Relaxed crystal structures

Fe3GaTe2 (P63/mmc), relaxed in PBE:
{"group": "P6_3/mmc", "cell": {"a": 4.066, "c": 17.245}, "sites": [["Fe", "4e", 0, 0, 0.68], ["Fe", "2c", "1/3", "2/3", 0.25], ["Ga", "2d", "1/3", "2/3", 0.75], ["Te", "4f", "1/3", "2/3", 0.1028]]}

LiGaTeO5 (P-1), relaxed in r2SCAN:
{"group": "P-1", "cell": {"a": 5.135, "b": 7.866, "c": 5.351, "alpha": 105, "beta": 103.07, "gamma": 108.72}, "sites": [["Li", "2i", 0.1319, 0.1049, 0.3693], ["Ga", "2i", 0.1959, 0.3923, -0.0007], ["Te", "2i", 0.6049, 0.203, -0.0012], ["O", "2i", 0.4411, 0.0574, 0.2177], ["O", "2i", 0.9939, 0.2619, 0.2064], ["O", "2i", 0.7784, 0.8436, 0.2298], ["O", "2i", 0.5986, 0.4417, 0.2023], ["O", "2i", 0.2094, 0.6575, 0.207]]}

NaGaTeO5 (P-1), relaxed in r2SCAN:
{"group": "P-1", "cell": {"a": 5.144, "b": 7.856, "c": 6.644, "alpha": 111.92, "beta": 107.59, "gamma": 108.61}, "sites": [["Na", "2i", 0.2483, 0.2, 0.4518], ["Ga", "2i", 0.1886, 0.3865, -0.0095], ["Te", "2i", 0.6051, 0.2041, 0.0033], ["O", "2i", 0.4924, 0.0902, 0.2006], ["O", "2i", 0.0343, 0.3002, 0.1873], ["O", "2i", 0.8087, 0.8663, 0.203], ["O", "2i", 0.6416, 0.4779, 0.1897], ["O", "2i", 0.2551, 0.6886, 0.1898]]}

KGaTeO5 (P-1), relaxed in r2SCAN:
{"group": "P-1", "cell": {"a": 5.163, "b": 7.904, "c": 7.367, "alpha": 110.21, "beta": 106.1, "gamma": 108.86}, "sites": [["K", "2i", 0.2676, 0.2156, 0.4654], ["Ga", "2i", 0.1903, 0.3865, -0.0087], ["Te", "2i", 0.6041, 0.2025, -0.0006], ["O", "2i", 0.4863, 0.0822, 0.1763], ["O", "2i", 0.0216, 0.2948, 0.1635], ["O", "2i", 0.7942, 0.856, 0.1772], ["O", "2i", 0.6295, 0.4668, 0.1635], ["O", "2i", 0.2393, 0.6816, 0.1674]]}

Li3Ga3Te2O12 (P2), relaxed in r2SCAN:
{"group": "P2", "cell": {"a": 5.112, "b": 8.85, "c": 5.212, "beta": 110.11}, "sites": [["Li", "1d", 0.5, 0, 0.5], ["Li", "1b", 0, 0.1767, 0.5], ["Li", "1b", 0, 0.8457, 0.5], ["Te", "1c", 0.5, 0.1639, 0], ["Te", "1a", 0, 0.6766, 0], ["Ga", "1a", 0, 0.3288, 0], ["Ga", "1c", 0.5, 0.5024, 0], ["Ga", "1c", 0.5, 0.84, 0], ["O", "2e", 0.7054, 0.0064, 0.2417], ["O", "2e", 0.2633, 0.1778, 0.2137], ["O", "2e", 0.7421, 0.3252, 0.2137], ["O", "2e", 0.2364, 0.5067, 0.1888], ["O", "2e", 0.755, 0.6773, 0.2152], ["O", "2e", 0.2491, 0.8211, 0.2223]]}

Zn3Ga2Te2O12 (C2), relaxed in r2SCAN:
{"group": "C2", "cell": {"a": 9.757, "b": 8.96, "c": 5.187, "beta": 98.36}, "sites": [["Zn", "4c", 0.1861, 0, 0.0523], ["Zn", "2b", 0, 0.4964, 0.5], ["Te", "2b", 0, 0.1621, 0.5], ["Te", "2a", 0, 0.6739, 0], ["Ga", "2a", 0, 0.3226, 0], ["Ga", "2b", 0, 0.8339, 0.5], ["O", "4c", 0.1099, 0.0009, 0.3896], ["O", "4c", 0.1117, 0.1726, 0.8435], ["O", "4c", 0.1012, 0.318, 0.353], ["O", "4c", 0.1103, 0.5037, 0.8943], ["O", "4c", 0.0999, 0.673, 0.3437], ["O", "4c", 0.1133, 0.8199, 0.8608]]}

Zn3Ga2Te2O12 (P1), relaxed in r2SCAN:
{"group": "P1", "cell": {"a": 5.175, "b": 9.001, "c": 5.897, "alpha": 59.73, "beta": 72.74, "gamma": 89.88}, "sites": [["Zn", "1a", 0.882, 0.881, 0.372], ["Zn", "1a", 0.1349, 0.1238, 0.6444], ["Zn", "1a", 0.5082, 0.5028, 0.0092], ["Te", "1a", 0.5111, 0.1658, 0.0053], ["Te", "1a", 0.0155, 0.6705, 0.01], ["Ga", "1a", 0.0059, 0.3401, -0.0016], ["Ga", "1a", 0.505, 0.8356, 0.0171], ["O", "1a", 0.2935, 0.9339, 0.2295], ["O", "1a", 0.7468, 0.1045, 0.2295], ["O", "1a", 0.2552, 0.2438, 0.2339], ["O", "1a", 0.7875, 0.4435, 0.21], ["O", "1a", 0.2593, 0.6106, 0.2193], ["O", "1a", 0.7634, 0.7501, 0.2248], ["O", "1a", 0.7236, 0.0778, 0.7863], ["O", "1a", 0.2654, 0.2509, 0.7925], ["O", "1a", 0.7415, 0.3895, 0.8025], ["O", "1a", 0.2331, 0.5769, 0.7993], ["O", "1a", 0.774, 0.7588, 0.7806], ["O", "1a", 0.2582, 0.8964, 0.7869]]}

Zn3Ga2Te2O12 (C2), relaxed in PBE:
{"group": "C2", "cell": {"a": 9.953, "b": 9.08, "c": 5.261, "beta": 97.83}, "sites": [["Zn", "4c", 0.1859, 0, 0.0486], ["Zn", "2b", 0, 0.4959, 0.5], ["Te", "2b", 0, 0.1615, 0.5], ["Te", "2a", 0, 0.6739, 0], ["Ga", "2a", 0, 0.3218, 0], ["Ga", "2b", 0, 0.8339, 0.5], ["O", "4c", 0.1097, 0.0004, 0.3881], ["O", "4c", 0.1115, 0.1722, 0.8416], ["O", "4c", 0.0999, 0.3179, 0.3508], ["O", "4c", 0.1111, 0.5034, 0.8944], ["O", "4c", 0.0985, 0.6725, 0.3423], ["O", "4c", 0.1132, 0.8199, 0.8594]]}
